Relaxed point defects in TiSe3TeLi3Na (Pnma)

Each is one defect in a periodic cell, named by the atoms that it adds and removes. Nearby atoms may have rearranged, and its site needn't be the most stable one. Unless it was free, the lattice is the bulk crystal's, which may come from another functional.

One interstitial Na atom (Li48Na17Se48Te16Ti16, charge +1), relaxed in r2SCAN+rVV10:
145
Lattice="0 -8.693 -14.0964 0 8.693 -14.0964 14.6208 -8.693 0" pbc="T T T"
Ti 8.575 -6.518 -25.582
Li 4.626 -4.274 -25.637
Na 14.546 -8.715 -24.731
Li 10 -4.425 -23.767
Ti 6.094 -2.176 -23.815
Li 9.946 -8.633 -23.745
Se 8.564 -6.513 -23.19
Se 5.005 -4.162 -23.019
Se 5.006 -0.19 -23.016
Te 1.199 -2.173 -22.91
Te 8.565 -2.177 -22.936
Se 12.287 -8.845 -22.814
Se 12.3 -4.182 -22.766
Se 1.199 2.244 -22.675
Li 2.56 -4.543 -22.324
Li 2.561 0.195 -22.319
Li 13.276 -6.511 -22.214
Ti 13.292 -10.867 -22.073
Na 7.411 -4.428 -21.196
Na 4.013 -2.174 -21.031
Ti 1.274 2.166 -20.293
Li 11.916 -8.734 -20.242
Li 11.962 -4.282 -20.193
Li 1.114 -2.173 -20.086
Se 13.267 -10.867 -19.686
Se 2.354 -4.441 -19.674
Se 2.355 0.092 -19.672
Te 6.071 -6.505 -19.368
Te 13.418 -6.544 -19.407
Se 9.601 -8.529 -19.269
Se 9.626 -4.507 -19.245
Se 6.048 -2.176 -19.053
Li 8.613 -10.868 -18.68
Li 8.635 -2.176 -18.662
Ti 8.574 -6.52 -18.515
Li 4.622 -4.344 -18.46
Li 4.624 -0.007 -18.46
Na 0.052 -4.366 -17.627
Na 0.051 0.019 -17.626
Na 0.012 4.346 -17.635
Li 9.983 -8.631 -16.699
Li 9.983 -4.415 -16.676
Li 9.983 0.065 -16.675
Ti 6.034 -2.175 -16.646
Li 6.01 2.182 -16.552
Li 6.01 -6.533 -16.55
Se 8.573 -6.52 -16.128
Se 8.573 2.171 -16.13
Se 5.005 -8.856 -15.973
Se 5.005 4.505 -15.974
Te 8.549 -10.868 -15.877
Se 5.001 -4.196 -15.93
Te 1.252 -2.173 -15.89
Se 5.001 -0.154 -15.93
Te 1.242 6.519 -15.865
Se 12.331 -12.883 -15.783
Se 12.331 -8.852 -15.782
Se 12.321 -4.188 -15.757
Te 8.54 -2.174 -15.849
Se 12.321 -0.16 -15.758
Se 1.269 -6.522 -15.586
Se 1.268 2.173 -15.586
Li 13.318 -15.215 -15.169
Li 13.317 -6.52 -15.168
Ti 13.362 -10.868 -15.045
Li 2.67 -8.632 -15.018
Li 2.652 -4.41 -15.009
Ti 13.357 -2.174 -15.019
Li 2.652 0.062 -15.01
Li 2.67 4.284 -15.019
Na 7.339 -8.674 -14.128
Na 7.32 -4.364 -14.076
Na 7.319 0.013 -14.076
Li 11.947 -12.972 -13.216
Li 11.946 -8.764 -13.214
Ti 1.255 -6.515 -13.196
Li 11.942 -4.287 -13.188
Li 11.942 -0.062 -13.189
Ti 1.255 2.166 -13.195
Li 1.308 -2.174 -13.071
Li 1.297 6.519 -13.059
Se 13.36 -10.868 -12.656
Se 13.347 -2.174 -12.629
Se 2.289 -4.503 -12.45
Se 2.289 0.155 -12.45
Te 13.37 -15.201 -12.366
Se 2.283 -8.535 -12.441
Te 13.37 -6.533 -12.365
Se 2.282 4.186 -12.441
Te 6.067 -6.536 -12.321
Te 6.067 2.185 -12.325
Se 9.624 -13.205 -12.229
Se 9.622 -8.532 -12.227
Se 9.612 -4.511 -12.212
Se 9.611 0.16 -12.214
Se 6.071 -10.869 -12.086
Se 6.055 -2.176 -12.057
Li 8.659 -10.869 -11.664
Li 8.618 -2.176 -11.62
Li 4.625 -8.769 -11.538
Ti 8.574 -6.526 -11.482
Li 4.633 -4.28 -11.515
Li 4.634 -0.071 -11.516
Na 14.568 -12.996 -10.605
Na 14.567 -8.741 -10.606
Na 14.546 -4.325 -10.635
Li 9.998 -8.62 -9.669
Ti 6.042 -2.175 -9.672
Li 9.946 -4.411 -9.646
Li 6.005 -6.497 -9.523
Li 6.005 2.146 -9.528
Se 8.563 -6.531 -9.091
Se 4.997 -4.188 -8.939
Se 4.997 -0.161 -8.94
Te 1.228 -2.175 -8.805
Te 8.534 -2.175 -8.81
Se 12.299 -8.861 -8.67
Se 12.287 -4.195 -8.718
Se 1.198 2.099 -8.58
Li 13.275 -6.531 -8.119
Li 2.668 -4.39 -8
Li 2.668 0.041 -8.001
Ti 13.351 -10.868 -7.94
Na 7.411 -8.63 -7.087
Na 7.277 -4.333 -7.03
Na 7.277 -0.015 -7.031
Ti 1.274 2.178 -6.198
Li 11.964 -8.759 -6.097
Li 11.917 -4.307 -6.145
Li 1.322 -2.174 -6
Se 13.381 -10.867 -5.552
Se 2.32 -4.539 -5.428
Se 2.32 0.191 -5.43
Te 6.073 -6.54 -5.274
Te 13.419 -6.496 -5.311
Se 9.602 -4.514 -5.173
Se 9.629 -8.538 -5.147
Se 6.041 -2.175 -5.009
Ti 8.575 -6.525 -4.42
Li 4.649 -4.289 -4.449
Li 4.648 -0.063 -4.447
Na 0.012 0 -3.539
Li 9.983 -4.411 -2.604
Ti 6.044 -2.175 -2.618
Na 7.34 -4.369 -0.032
